Relaxed point defects in MoSeTe (Pnnm)

Each is one defect in a periodic cell, named by the atoms that it adds and removes. Nearby atoms may have rearranged, and its site needn't be the most stable one. Unless it was free, the lattice is the bulk crystal's, which may come from another functional.

One interstitial Mo atom (Mo25Se24Te24, charge +3, atomic moments summing to 2.7 μB), relaxed in r2SCAN+rVV10:
73
Lattice="0 -11.8023 0 0 -5.9012 10.2579 -13.8079 0 0" pbc="T T T"
Se -5.013 -10.087 0.015
Te -1.539 -10.091 -0.001
Mo -3.41 -8.133 0.024
Te -12.277 -7.627 0.011
Se -8.796 -7.621 0.003
Mo -10.402 -3.675 0.04
Te -12.27 -1.711 0.015
Se -8.803 -1.717 0.027
Mo -10.388 -12.532 1.726
Mo -3.422 -11.072 1.708
Se -11.982 -10.572 1.696
Te -8.505 -10.564 1.69
Te -5.306 -7.139 1.726
Se -1.828 -7.13 1.718
Mo -10.387 -6.63 1.707
Mo -3.422 -5.171 1.69
Se -11.985 -4.673 1.732
Te -8.506 -4.662 1.74
Te -5.304 -1.238 1.676
Se -1.824 -1.228 1.683
Te -12.28 -13.525 3.42
Se -8.797 -13.522 3.425
Se -5.014 -10.081 3.412
Te -1.532 -10.076 3.403
Mo -10.4 -9.569 3.391
Mo -3.427 -8.115 3.424
Te -12.271 -7.611 3.416
Se -8.797 -7.615 3.4
Se -5.007 -4.184 3.388
Te -1.539 -4.19 3.4
Mo -10.384 -3.684 3.438
Mo -3.408 -2.226 3.375
Te -5.268 -13.09 5.087
Se -1.811 -13.043 5.1
Mo -10.413 -12.526 5.102
Mo -3.399 -11.085 5.085
Se -11.994 -10.559 5.114
Te -8.556 -10.515 5.106
Te -5.319 -7.109 5.115
Se -1.841 -7.115 5.129
Mo -10.381 -6.653 5.13
Mo -3.428 -5.149 5.118
Se -11.967 -4.685 5.143
Te -8.493 -4.691 5.127
Mo -10.367 -15.52 6.846
Mo -3.388 -14.039 6.824
Te -12.254 -13.531 6.846
Se -8.859 -13.497 6.845
Mo -6.905 -11.801 6.836
Se -4.951 -10.107 6.827
Te -1.557 -10.073 6.826
Mo -10.421 -9.565 6.849
Mo -3.443 -8.084 6.827
Te -12.282 -7.603 6.843
Se -8.796 -7.632 6.842
Se -5.014 -4.169 6.831
Te -1.528 -4.199 6.83
Se -11.969 -16.489 8.544
Te -5.316 -7.11 8.547
Se -1.842 -7.117 8.531
Mo -3.428 -5.148 8.543
Te -8.491 -16.495 8.559
Te -5.255 -13.089 8.566
Se -1.815 -13.045 8.559
Mo -10.411 -12.519 8.588
Mo -3.397 -11.078 8.57
Se -11.999 -10.561 8.573
Te -8.541 -10.513 8.586
Mo -10.381 -6.652 8.555
Mo -10.383 -15.489 10.248
Se -5.012 -10.082 10.248
Mo -3.425 -8.117 10.235
Te -1.53 -10.079 10.252

One interstitial Mo atom (Mo25Se24Te24, charge +1, atomic moments summing to 2.7 μB), relaxed in r2SCAN+rVV10:
73
Lattice="0 -11.8023 0 0 -5.9012 10.2579 -13.8079 0 0" pbc="T T T"
Se -4.994 -10.076 0.012
Mo -3.38 -8.122 0.032
Te -12.281 -7.623 0.011
Se -8.801 -7.609 0.001
Te -1.53 -4.18 0.001
Mo -10.419 -3.677 0.034
Te -12.276 -1.705 0.008
Se -8.812 -1.72 0.017
Mo -10.395 -12.527 1.716
Mo -3.413 -11.075 1.706
Se -11.998 -10.577 1.681
Te -8.513 -10.56 1.701
Te -5.296 -7.143 1.714
Se -1.812 -7.125 1.734
Mo -10.397 -6.627 1.709
Mo -3.414 -5.175 1.699
Se -11.992 -4.67 1.734
Te -8.514 -4.661 1.722
Te -5.295 -1.24 1.693
Se -1.818 -1.23 1.681
Te -12.28 -13.523 3.414
Se -8.799 -13.509 3.421
Se -5.009 -10.093 3.414
Te -1.527 -10.08 3.403
Mo -10.429 -9.58 3.383
Mo -3.423 -8.122 3.422
Te -12.28 -7.603 3.418
Se -8.815 -7.627 3.404
Se -4.998 -4.18 3.398
Te -1.534 -4.195 3.407
Mo -10.384 -3.678 3.433
Mo -3.391 -2.223 3.381
Te -5.248 -13.109 5.122
Se -1.795 -13.04 5.107
Mo -10.417 -12.516 5.098
Mo -3.39 -11.084 5.088
Se -12.018 -10.563 5.11
Te -8.559 -10.483 5.125
Te -5.316 -7.12 5.114
Se -1.841 -7.127 5.131
Mo -10.387 -6.641 5.135
Mo -3.424 -5.161 5.124
Se -11.969 -4.674 5.136
Te -8.494 -4.685 5.123
Mo -10.367 -15.514 6.841
Mo -3.349 -14.06 6.835
Te -12.255 -13.528 6.839
Se -8.866 -13.487 6.84
Mo -6.905 -11.801 6.837
Se -4.943 -10.116 6.833
Te -1.555 -10.075 6.834
Mo -10.462 -9.543 6.838
Mo -3.442 -8.089 6.832
Te -12.298 -7.572 6.842
Se -8.804 -7.634 6.84
Se -5.006 -4.168 6.833
Te -1.512 -4.229 6.831
Se -11.969 -16.477 8.542
Te -5.252 -13.122 8.548
Se -1.84 -7.127 8.537
Mo -10.386 -6.64 8.549
Mo -3.422 -5.161 8.538
Te -8.493 -16.484 8.559
Se -1.792 -13.04 8.563
Mo -10.419 -12.52 8.584
Mo -3.393 -11.088 8.574
Se -12.015 -10.564 8.566
Te -8.562 -10.493 8.551
Te -5.315 -7.117 8.55
Mo -3.425 -8.123 10.24
Te -1.53 -16 10.255
Mo -10.386 -15.482 10.251
Se -5.01 -10.095 10.251

Se in place of one Mo atom (Mo23Se25Te24, charge +2), relaxed in r2SCAN+rVV10:
72
Lattice="0 -11.8023 0 0 -5.9012 10.2579 -13.8079 0 0" pbc="T T T"
Se -5.051 -9.964 -0.001
Mo -10.351 -3.792 0.027
Te -12.19 -1.797 0.043
Se -8.743 -1.849 0.019
Se -8.786 -7.601 0.116
Te -12.372 -7.462 0.07
Mo -3.463 -10.956 1.705
Se -11.668 -10.661 1.719
Te -5.328 -7.032 1.707
Se -1.869 -7.008 1.705
Mo -3.467 -5.05 1.706
Se -11.987 -4.699 1.743
Te -5.341 -1.117 1.715
Se -1.87 -1.113 1.703
Mo -10.265 -12.728 1.817
Mo -10.379 -6.621 1.784
Te -8.457 -4.725 1.757
Te -8.413 -10.775 1.857
Se -5.043 -9.961 3.412
Te -1.573 -9.991 3.409
Mo -3.443 -8.008 3.413
Te -12.235 -7.78 3.418
Se -8.779 -7.754 3.408
Se -5.051 -4.062 3.418
Te -1.587 -4.077 3.416
Mo -3.457 -2.101 3.414
Se -8.708 -13.704 3.513
Te -12.241 -13.612 3.47
Mo -10.349 -9.746 3.547
Mo -10.369 -3.794 3.466
Te -5.328 -12.933 5.13
Se -1.869 -12.914 5.124
Mo -3.463 -10.955 5.12
Te -8.384 -10.732 5.141
Te -5.327 -7.035 5.12
Se -1.865 -7.015 5.129
Mo -10.345 -6.783 5.129
Mo -3.466 -5.057 5.121
Se -11.973 -4.829 5.105
Te -8.454 -4.814 5.146
Mo -10.325 -12.657 5.161
Se -11.95 -10.725 5.192
Mo -10.38 -15.66 6.789
Mo -3.454 -13.907 6.833
Se -5.05 -9.966 6.835
Te -1.592 -9.983 6.835
Mo -10.336 -9.718 6.843
Mo -3.455 -8.005 6.837
Te -12.251 -7.806 6.798
Se -8.724 -7.797 6.79
Se -5.051 -4.064 6.836
Te -1.59 -4.08 6.833
Se -8.766 -13.673 6.877
Te -12.257 -13.646 6.851
Se -12.051 -5.018 8.363
Te -5.333 -12.937 8.548
Se -1.871 -12.913 8.543
Mo -3.47 -10.957 8.545
Te -5.338 -7.026 8.535
Se -1.871 -7.013 8.549
Mo -10.331 -6.878 8.481
Mo -3.466 -5.051 8.545
Te -8.45 -4.908 8.518
Mo -10.369 -12.583 8.552
Te -8.45 -10.688 8.564
Se -11.953 -10.638 8.555
Se -10.496 -15.171 9.491
Te -1.577 -15.887 10.254
Mo -3.449 -13.91 10.253
Se -5.056 -9.963 10.256
Te -1.593 -9.972 10.253
Mo -3.467 -8.003 10.254

Se in place of one Mo atom (Mo23Se25Te24, charge -2), relaxed in r2SCAN+rVV10:
72
Lattice="0 -11.8023 0 0 -5.9012 10.2579 -13.8079 0 0" pbc="T T T"
Se -5.052 -9.963 0
Te -1.572 -9.972 0
Mo -3.455 -8 -0.001
Se -8.775 -7.674 0.006
Te -12.254 -7.639 0.004
Se -5.046 -4.058 0.002
Mo -10.363 -3.774 0.013
Te -12.216 -1.785 0.002
Se -8.766 -1.81 -0.001
Mo -3.46 -10.95 1.709
Te -5.347 -7.028 1.705
Se -1.859 -7.013 1.705
Mo -10.344 -6.661 1.705
Mo -3.46 -5.058 1.704
Se -11.962 -4.747 1.709
Te -8.465 -4.735 1.704
Te -5.329 -1.128 1.706
Se -1.857 -1.106 1.71
Mo -10.343 -12.663 1.788
Se -11.993 -10.707 1.943
Te -8.441 -10.667 1.852
Se -5.051 -9.96 3.419
Te -1.577 -9.975 3.421
Mo -3.451 -8.001 3.413
Te -12.195 -7.731 3.379
Se -8.784 -7.743 3.386
Se -5.046 -4.058 3.417
Te -1.582 -4.079 3.416
Mo -10.354 -3.792 3.421
Mo -3.447 -2.098 3.42
Te -12.232 -13.627 3.455
Se -8.748 -13.642 3.46
Mo -10.358 -9.738 3.587
Te -5.339 -12.928 5.123
Se -1.86 -12.91 5.133
Mo -3.462 -10.954 5.127
Te -5.334 -7.03 5.126
Se -1.859 -7.008 5.128
Mo -10.345 -6.753 5.109
Mo -3.463 -5.049 5.129
Se -11.977 -4.816 5.056
Te -8.444 -4.802 5.075
Mo -10.348 -12.644 5.161
Se -11.987 -10.716 5.222
Te -8.433 -10.703 5.209
Mo -10.362 -15.618 6.697
Mo -3.457 -13.896 6.837
Se -5.047 -9.961 6.841
Te -1.582 -9.981 6.841
Mo -3.448 -8 6.839
Te -12.225 -7.756 6.802
Se -8.741 -7.763 6.805
Se -5.049 -4.057 6.84
Te -1.582 -4.068 6.836
Te -12.203 -13.63 6.882
Se -8.78 -13.645 6.871
Mo -10.351 -9.706 6.868
Se -12.06 -4.851 8.292
Te -8.375 -16.603 8.362
Mo -10.347 -12.578 8.547
Mo -3.462 -10.959 8.55
Te -5.328 -7.028 8.549
Se -1.854 -7.007 8.547
Mo -10.344 -6.762 8.461
Mo -3.459 -5.051 8.546
Te -5.347 -12.929 8.551
Se -1.86 -12.917 8.551
Se -11.966 -10.659 8.571
Te -8.462 -10.653 8.58
Se -10.335 -16.434 10.187
Te -1.573 -9.984 10.255
Mo -3.442 -8.003 10.254

Se in place of one Mo atom (Mo23Se25Te24, charge +1, atomic moments summing to 0.7 μB), relaxed in r2SCAN+rVV10:
72
Lattice="0 -11.8023 0 0 -5.9012 10.2579 -13.8079 0 0" pbc="T T T"
Se -5.054 -4.061 -0.001
Mo -10.358 -3.792 0.027
Se -8.756 -1.855 0.023
Te -12.208 -1.803 0.041
Se -8.781 -7.611 0.117
Te -12.365 -7.472 0.079
Mo -3.462 -10.956 1.705
Se -11.659 -10.657 1.68
Te -5.326 -7.03 1.707
Se -1.864 -7.01 1.706
Mo -3.463 -5.052 1.705
Te -5.334 -1.125 1.709
Se -1.865 -1.113 1.706
Mo -10.299 -12.72 1.8
Te -8.414 -10.764 1.846
Mo -10.375 -6.631 1.775
Se -11.979 -4.703 1.755
Te -8.464 -4.72 1.753
Se -5.045 -9.961 3.414
Te -1.572 -9.99 3.409
Mo -3.442 -8.008 3.414
Te -12.228 -7.772 3.423
Se -8.776 -7.748 3.416
Se -5.051 -4.062 3.418
Te -1.584 -4.077 3.416
Mo -3.452 -2.103 3.415
Se -8.71 -13.685 3.498
Te -12.24 -13.616 3.47
Mo -10.336 -9.739 3.526
Mo -10.362 -3.786 3.472
Te -5.328 -12.933 5.127
Se -1.865 -12.914 5.125
Mo -3.462 -10.955 5.121
Te -5.326 -7.034 5.12
Se -1.861 -7.013 5.127
Mo -10.351 -6.779 5.13
Mo -3.463 -5.054 5.124
Se -11.975 -4.825 5.104
Te -8.459 -4.808 5.14
Mo -10.332 -12.662 5.16
Se -11.944 -10.726 5.175
Te -8.408 -10.727 5.162
Mo -10.378 -15.669 6.79
Mo -3.453 -13.906 6.834
Se -5.051 -9.964 6.835
Te -1.589 -9.985 6.834
Mo -10.338 -9.73 6.847
Mo -3.451 -8.005 6.834
Te -12.245 -7.81 6.799
Se -8.732 -7.797 6.796
Se -5.052 -4.063 6.838
Te -1.588 -4.079 6.833
Se -8.77 -13.672 6.881
Te -12.247 -13.647 6.86
Se -12.055 -5.013 8.369
Te -5.332 -12.936 8.548
Se -1.868 -12.914 8.543
Mo -3.467 -10.956 8.546
Te -5.332 -7.028 8.539
Se -1.864 -7.013 8.546
Mo -10.346 -6.876 8.493
Mo -3.462 -5.052 8.545
Te -8.463 -4.919 8.523
Mo -10.37 -12.581 8.571
Te -8.455 -10.682 8.578
Se -11.958 -10.645 8.556
Se -10.495 -15.175 9.484
Se -5.051 -15.865 10.256
Te -1.576 -15.885 10.255
Mo -3.448 -13.909 10.254
Te -1.588 -9.977 10.253
Mo -3.456 -8.003 10.254

Se in place of one Mo atom (Mo23Se25Te24, charge -1, atomic moments summing to 0.8 μB), relaxed in r2SCAN+rVV10:
72
Lattice="0 -11.8023 0 0 -5.9012 10.2579 -13.8079 0 0" pbc="T T T"
Se -5.05 -9.962 0
Te -1.574 -9.973 0
Se -8.822 -7.689 0.002
Te -12.26 -7.617 0.006
Se -5.046 -4.058 0
Mo -10.364 -3.771 0.008
Te -12.219 -1.786 0.001
Mo -3.459 -10.951 1.709
Te -5.343 -7.027 1.704
Se -1.86 -7.012 1.707
Mo -10.345 -6.652 1.695
Mo -3.461 -5.055 1.705
Se -11.965 -4.737 1.706
Te -8.46 -4.726 1.699
Te -5.326 -1.128 1.706
Se -1.857 -1.107 1.71
Mo -10.34 -12.67 1.789
Se -12.007 -10.726 1.937
Te -8.413 -10.692 1.871
Se -5.05 -9.96 3.419
Te -1.58 -9.975 3.42
Mo -3.453 -8 3.414
Te -12.197 -7.733 3.375
Se -8.782 -7.746 3.382
Se -5.046 -4.058 3.416
Te -1.581 -4.078 3.416
Mo -10.352 -3.788 3.413
Mo -3.447 -2.099 3.419
Te -12.234 -13.629 3.454
Se -8.747 -13.646 3.465
Mo -10.356 -9.742 3.569
Se -11.97 -4.817 5.048
Te -5.333 -12.93 5.127
Se -1.862 -12.91 5.134
Mo -3.463 -10.953 5.128
Te -5.33 -7.029 5.126
Se -1.86 -7.009 5.126
Mo -10.345 -6.76 5.107
Mo -3.462 -5.05 5.127
Te -8.449 -4.804 5.063
Mo -10.35 -12.653 5.163
Se -11.977 -10.714 5.216
Te -8.44 -10.705 5.211
Mo -10.364 -15.624 6.702
Mo -3.456 -13.899 6.839
Se -5.047 -9.959 6.841
Te -1.582 -9.98 6.839
Mo -3.447 -8 6.838
Se -8.737 -7.758 6.803
Te -12.235 -7.746 6.801
Se -5.049 -4.058 6.84
Te -1.582 -4.071 6.834
Te -12.211 -13.629 6.884
Se -8.783 -13.645 6.879
Mo -10.354 -9.687 6.866
Se -12.034 -4.84 8.31
Te -8.388 -16.604 8.361
Mo -3.461 -10.957 8.55
Te -5.325 -7.028 8.549
Se -1.855 -7.008 8.547
Mo -10.343 -6.769 8.463
Mo -3.458 -5.05 8.547
Te -5.343 -12.928 8.552
Se -1.861 -12.914 8.55
Mo -10.355 -12.572 8.565
Se -11.968 -10.645 8.563
Te -8.463 -10.642 8.572
Se -10.308 -16.455 10.223
Mo -3.453 -13.9 10.256
Te -1.574 -9.983 10.255
Mo -3.443 -8.003 10.255
Se -8.759 -7.716 10.255

Te in place of one Mo atom (Mo23Se24Te25, charge +2), relaxed in r2SCAN+rVV10:
72
Lattice="0 -11.8023 0 0 -5.9012 10.2579 -13.8079 0 0" pbc="T T T"
Se -5.064 -9.961 0.007
Te -1.589 -9.979 0.001
Mo -3.463 -8.005 0.002
Se -5.064 -4.056 0.005
Te -1.602 -4.068 0.001
Mo -10.338 -3.776 0.032
Mo -3.473 -2.098 0.004
Te -12.17 -1.781 0.017
Se -8.748 -1.814 0.008
Se -8.7 -7.484 0.095
Te -12.356 -7.409 0.054
Mo -3.474 -10.952 1.713
Te -5.339 -7.026 1.715
Se -1.881 -7.005 1.711
Mo -3.477 -5.047 1.712
Se -11.985 -4.674 1.735
Te -5.349 -1.115 1.72
Se -1.877 -1.109 1.71
Mo -10.277 -12.739 1.837
Te -8.47 -10.778 1.832
Se -11.844 -10.744 1.847
Mo -10.347 -6.563 1.768
Te -8.426 -4.675 1.759
Se -5.06 -9.959 3.42
Te -1.586 -9.986 3.419
Mo -3.456 -8.007 3.419
Te -12.209 -7.787 3.378
Se -8.786 -7.783 3.373
Se -5.059 -4.056 3.423
Te -1.596 -4.076 3.42
Mo -3.463 -2.098 3.419
Se -8.706 -13.692 3.517
Te -12.255 -13.624 3.482
Mo -10.364 -3.789 3.451
Mo -10.37 -9.793 3.574
Te -5.336 -12.93 5.132
Se -1.877 -12.91 5.131
Mo -3.475 -10.952 5.126
Te -5.336 -7.032 5.124
Se -1.874 -7.014 5.13
Mo -10.329 -6.796 5.105
Mo -3.474 -5.054 5.126
Se -11.954 -4.835 5.095
Te -8.443 -4.824 5.104
Mo -10.328 -12.663 5.167
Se -11.969 -10.745 5.219
Te -8.386 -10.742 5.153
Se -8.693 -7.818 6.741
Mo -10.353 -15.645 6.764
Mo -3.464 -13.904 6.838
Se -5.062 -9.963 6.841
Te -1.602 -9.982 6.841
Mo -10.323 -9.717 6.826
Mo -3.464 -8.004 6.839
Te -12.246 -7.822 6.764
Se -5.058 -4.06 6.839
Te -1.6 -4.078 6.838
Te -12.241 -13.658 6.862
Se -8.744 -13.673 6.867
Se -12.035 -5.042 8.325
Mo -10.307 -6.896 8.421
Te -8.356 -4.962 8.372
Mo -10.343 -12.577 8.524
Te -5.341 -7.029 8.542
Te -5.341 -12.932 8.55
Se -1.882 -12.91 8.55
Mo -3.48 -10.951 8.552
Te -8.435 -10.66 8.56
Se -11.933 -10.633 8.555
Se -1.88 -7.01 8.552
Mo -3.478 -5.049 8.55
Te -10.412 -15.32 9.74

Te in place of one Mo atom (Mo23Se24Te25, charge -2), relaxed in r2SCAN+rVV10:
72
Lattice="0 -11.8023 0 0 -5.9012 10.2579 -13.8079 0 0" pbc="T T T"
Se -5.049 -9.96 0.001
Te -1.571 -9.971 0.001
Mo -3.452 -7.998 -0.001
Te -12.268 -7.552 0.032
Se -8.741 -7.599 0.04
Se -5.046 -4.051 0.003
Mo -10.361 -3.772 0.006
Mo -3.434 -2.1 0.002
Te -12.199 -1.768 0.012
Se -8.789 -1.788 0.011
Mo -3.457 -10.945 1.713
Te -5.334 -7.022 1.71
Se -1.861 -7.008 1.709
Mo -3.457 -5.048 1.705
Se -11.969 -4.716 1.722
Te -8.463 -4.709 1.72
Te -5.328 -1.122 1.707
Se -1.852 -1.099 1.714
Mo -10.351 -12.722 1.81
Te -8.464 -10.73 1.829
Mo -10.349 -6.626 1.766
Se -11.966 -10.752 1.871
Se -5.052 -9.953 3.417
Te -1.571 -9.972 3.42
Mo -3.447 -7.999 3.419
Se -8.773 -7.765 3.401
Te -12.212 -7.747 3.395
Se -5.045 -4.053 3.417
Te -1.577 -4.072 3.417
Mo -10.36 -3.758 3.425
Mo -3.445 -2.094 3.419
Te -12.258 -13.621 3.48
Se -8.721 -13.645 3.475
Mo -10.361 -9.73 3.554
Te -5.336 -12.921 5.123
Se -1.86 -12.903 5.132
Mo -3.461 -10.946 5.123
Te -5.334 -7.023 5.128
Se -1.856 -7.003 5.13
Mo -10.35 -6.78 5.098
Mo -3.461 -5.046 5.127
Se -11.949 -4.815 5.075
Te -8.479 -4.803 5.078
Mo -10.343 -12.669 5.16
Se -11.967 -10.731 5.199
Te -8.454 -10.713 5.176
Mo -10.36 -15.679 6.785
Mo -3.455 -13.89 6.836
Se -5.045 -9.955 6.84
Te -1.581 -9.976 6.838
Mo -3.445 -7.996 6.838
Te -12.223 -7.791 6.794
Se -8.749 -7.788 6.791
Se -5.046 -4.051 6.838
Te -1.587 -4.061 6.832
Te -12.191 -13.662 6.903
Se -8.782 -13.676 6.895
Mo -10.352 -9.736 6.875
Se -12.199 -4.98 8.252
Te -8.258 -4.943 8.307
Se -1.862 -12.909 8.549
Mo -10.341 -12.542 8.549
Se -1.851 -7.003 8.547
Mo -10.351 -6.793 8.463
Mo -3.457 -5.047 8.545
Te -5.34 -12.924 8.55
Mo -3.461 -10.95 8.551
Se -11.977 -10.65 8.575
Te -8.445 -10.636 8.581
Te -5.321 -7.032 8.554
Te -10.399 -15.737 9.891
Te -1.568 -9.978 10.255

Te in place of one Mo atom (Mo23Se24Te25, charge +1, atomic moments summing to 0.9 μB), relaxed in r2SCAN+rVV10:
72
Lattice="0 -11.8023 0 0 -5.9012 10.2579 -13.8079 0 0" pbc="T T T"
Se -5.061 -9.962 0.005
Te -1.584 -9.978 0.001
Mo -3.46 -8.004 0.002
Se -5.061 -4.055 0.006
Te -1.595 -4.07 -0.001
Mo -10.343 -3.778 0.025
Mo -3.463 -2.098 0.003
Te -12.177 -1.783 0.015
Se -8.766 -1.81 0.011
Se -8.678 -7.489 0.078
Te -12.346 -7.42 0.05
Mo -3.469 -10.952 1.713
Te -5.335 -7.026 1.715
Se -1.874 -7.007 1.711
Mo -3.472 -5.048 1.71
Se -11.977 -4.685 1.74
Te -8.431 -4.68 1.75
Te -5.344 -1.12 1.715
Se -1.87 -1.108 1.712
Mo -10.31 -12.728 1.836
Se -11.89 -10.761 1.834
Te -8.478 -10.763 1.821
Mo -10.341 -6.577 1.752
Se -5.059 -9.96 3.42
Te -1.582 -9.983 3.419
Mo -3.454 -8.006 3.419
Te -12.201 -7.775 3.384
Se -8.79 -7.78 3.379
Se -5.056 -4.057 3.423
Te -1.593 -4.075 3.419
Mo -3.46 -2.098 3.418
Se -8.712 -13.679 3.507
Te -12.254 -13.638 3.485
Mo -10.362 -9.788 3.548
Mo -10.357 -3.791 3.46
Te -5.335 -12.929 5.131
Se -1.873 -12.91 5.131
Mo -3.472 -10.951 5.126
Te -5.333 -7.031 5.124
Se -1.868 -7.012 5.129
Mo -10.339 -6.784 5.109
Mo -3.47 -5.052 5.128
Se -11.96 -4.827 5.1
Te -8.447 -4.817 5.103
Mo -10.336 -12.67 5.167
Se -11.97 -10.746 5.201
Te -8.413 -10.736 5.161
Se -8.701 -7.824 6.739
Mo -10.352 -15.643 6.766
Mo -3.461 -13.903 6.838
Se -5.059 -9.961 6.84
Te -1.598 -9.983 6.84
Mo -10.333 -9.729 6.834
Mo -3.458 -8.003 6.837
Te -12.248 -7.82 6.764
Se -5.057 -4.06 6.841
Te -1.596 -4.077 6.838
Te -12.232 -13.659 6.874
Se -8.746 -13.671 6.869
Se -12.028 -5.028 8.337
Mo -10.316 -6.894 8.414
Te -8.377 -4.963 8.377
Mo -10.339 -12.574 8.532
Te -5.336 -7.029 8.543
Mo -3.472 -5.05 8.549
Te -5.338 -12.931 8.551
Se -1.877 -12.911 8.55
Mo -3.476 -10.951 8.552
Te -8.44 -10.652 8.561
Se -11.941 -10.641 8.557
Se -1.873 -7.01 8.55
Te -10.4 -15.335 9.79

Te in place of one Mo atom (Mo23Se24Te25, charge -1, atomic moments summing to 0.9 μB), relaxed in r2SCAN+rVV10:
72
Lattice="0 -11.8023 0 0 -5.9012 10.2579 -13.8079 0 0" pbc="T T T"
Se -5.049 -9.959 0.002
Te -1.572 -9.971 0.002
Mo -3.451 -7.998 0
Se -8.745 -7.58 0.038
Te -12.281 -7.532 0.022
Se -5.045 -4.051 0.004
Mo -10.362 -3.769 0.006
Mo -3.435 -2.099 0.002
Te -12.211 -1.775 0.004
Se -8.779 -1.795 0.002
Mo -3.457 -10.947 1.713
Te -5.332 -7.021 1.71
Se -1.86 -7.007 1.709
Mo -10.345 -6.588 1.727
Mo -3.457 -5.048 1.707
Se -11.976 -4.696 1.726
Te -8.454 -4.682 1.728
Te -5.325 -1.124 1.707
Se -1.851 -1.1 1.714
Mo -10.352 -12.735 1.79
Te -8.47 -10.742 1.835
Se -11.962 -10.762 1.882
Se -5.051 -9.955 3.419
Te -1.573 -9.973 3.42
Mo -3.447 -7.999 3.418
Te -12.196 -7.766 3.37
Se -8.792 -7.782 3.372
Se -5.044 -4.053 3.418
Te -1.578 -4.072 3.418
Mo -10.363 -3.762 3.444
Mo -3.444 -2.094 3.42
Te -12.26 -13.623 3.479
Se -8.725 -13.644 3.475
Mo -10.363 -9.785 3.559
Te -5.331 -12.922 5.126
Se -1.858 -12.903 5.132
Mo -3.46 -10.946 5.125
Te -5.329 -7.025 5.127
Se -1.855 -7.004 5.126
Mo -10.347 -6.782 5.094
Mo -3.459 -5.047 5.126
Se -11.955 -4.825 5.08
Te -8.472 -4.808 5.084
Mo -10.345 -12.671 5.165
Se -11.966 -10.737 5.223
Te -8.449 -10.72 5.204
Mo -10.363 -15.67 6.78
Mo -3.452 -13.892 6.836
Se -5.044 -9.954 6.84
Te -1.58 -9.976 6.839
Mo -3.443 -7.996 6.837
Te -12.23 -7.781 6.79
Se -8.746 -7.778 6.79
Se -5.043 -4.052 6.838
Te -1.587 -4.063 6.833
Te -12.207 -13.665 6.894
Se -8.777 -13.679 6.888
Mo -10.351 -9.719 6.886
Se -12.183 -4.973 8.265
Te -8.273 -4.935 8.315
Te -5.335 -12.924 8.55
Se -1.862 -12.908 8.55
Mo -10.349 -12.548 8.53
Se -1.852 -7.003 8.548
Mo -10.352 -6.8 8.469
Mo -3.457 -5.047 8.547
Mo -3.459 -10.948 8.551
Se -11.979 -10.647 8.574
Te -8.443 -10.64 8.586
Te -5.317 -7.033 8.552
Te -10.394 -15.715 9.901
Te -1.571 -9.977 10.257

Mo in place of one Se atom (Mo25Se23Te24, charge -2, atomic moments summing to 1.7 μB), loosely relaxed in r2SCAN+rVV10:
72
Lattice="0 -11.8023 0 0 -5.9012 10.2579 -13.8079 0 0" pbc="T T T"
Mo -10.291 -9.614 0.001
Mo -10.287 -12.597 1.703
Mo -3.449 -10.989 1.706
Se -11.889 -10.629 1.689
Te -8.433 -10.535 1.707
Te -5.329 -7.079 1.701
Se -1.849 -7.048 1.709
Mo -3.457 -5.093 1.708
Se -11.918 -4.754 1.689
Te -8.41 -4.822 1.7
Te -5.33 -1.156 1.709
Se -1.854 -1.149 1.702
Mo -10.412 -6.777 2.011
Te -12.204 -13.616 3.339
Se -8.7 -13.634 3.379
Se -5.039 -9.999 3.42
Te -1.566 -10.022 3.416
Mo -3.436 -8.045 3.417
Se -5.043 -4.096 3.418
Te -1.565 -4.114 3.411
Mo -10.329 -3.777 3.375
Mo -3.442 -2.14 3.411
Mo -10.344 -9.647 3.457
Se -8.703 -7.751 3.53
Te -12.345 -7.784 3.564
Te -5.321 -12.963 5.123
Se -1.856 -12.949 5.121
Mo -10.344 -12.693 5.062
Mo -3.451 -10.988 5.126
Te -8.491 -10.692 5.13
Te -5.319 -7.062 5.128
Se -1.856 -7.048 5.135
Mo -3.45 -5.086 5.122
Se -11.905 -4.792 5.098
Te -8.491 -4.785 5.124
Se -11.906 -10.695 5.153
Mo -10.341 -6.786 5.191
Te -12.352 -13.682 6.687
Se -8.709 -13.653 6.728
Mo -10.351 -15.549 6.802
Mo -3.435 -13.943 6.837
Se -5.042 -10 6.838
Te -1.569 -10.016 6.842
Mo -3.443 -8.04 6.843
Se -5.035 -4.097 6.835
Te -1.564 -4.121 6.834
Mo -10.328 -9.678 6.873
Te -12.201 -7.704 6.907
Se -8.708 -7.725 6.874
Mo -10.428 -12.654 8.231
Te -8.435 -16.429 8.548
Se -1.844 -12.95 8.548
Mo -3.457 -10.999 8.546
Te -5.329 -7.057 8.545
Mo -3.447 -5.089 8.547
Se -11.893 -16.525 8.571
Te -5.331 -12.981 8.551
Te -8.41 -10.716 8.55
Se -11.93 -10.637 8.557
Se -1.853 -7.05 8.554
Mo -10.286 -6.689 8.554
Mo -9.088 -12.949 10.247
Se -5.036 -15.9 10.256
Te -1.555 -15.91 10.255
Mo -3.435 -13.941 10.253
Te -12.068 -13.511 10.254
Se -5.05 -10.004 10.257
Te -1.578 -10.014 10.256
Mo -10.274 -9.619 10.252
Mo -3.452 -8.039 10.255
Te -12.153 -7.672 10.253
Se -8.681 -7.662 10.255
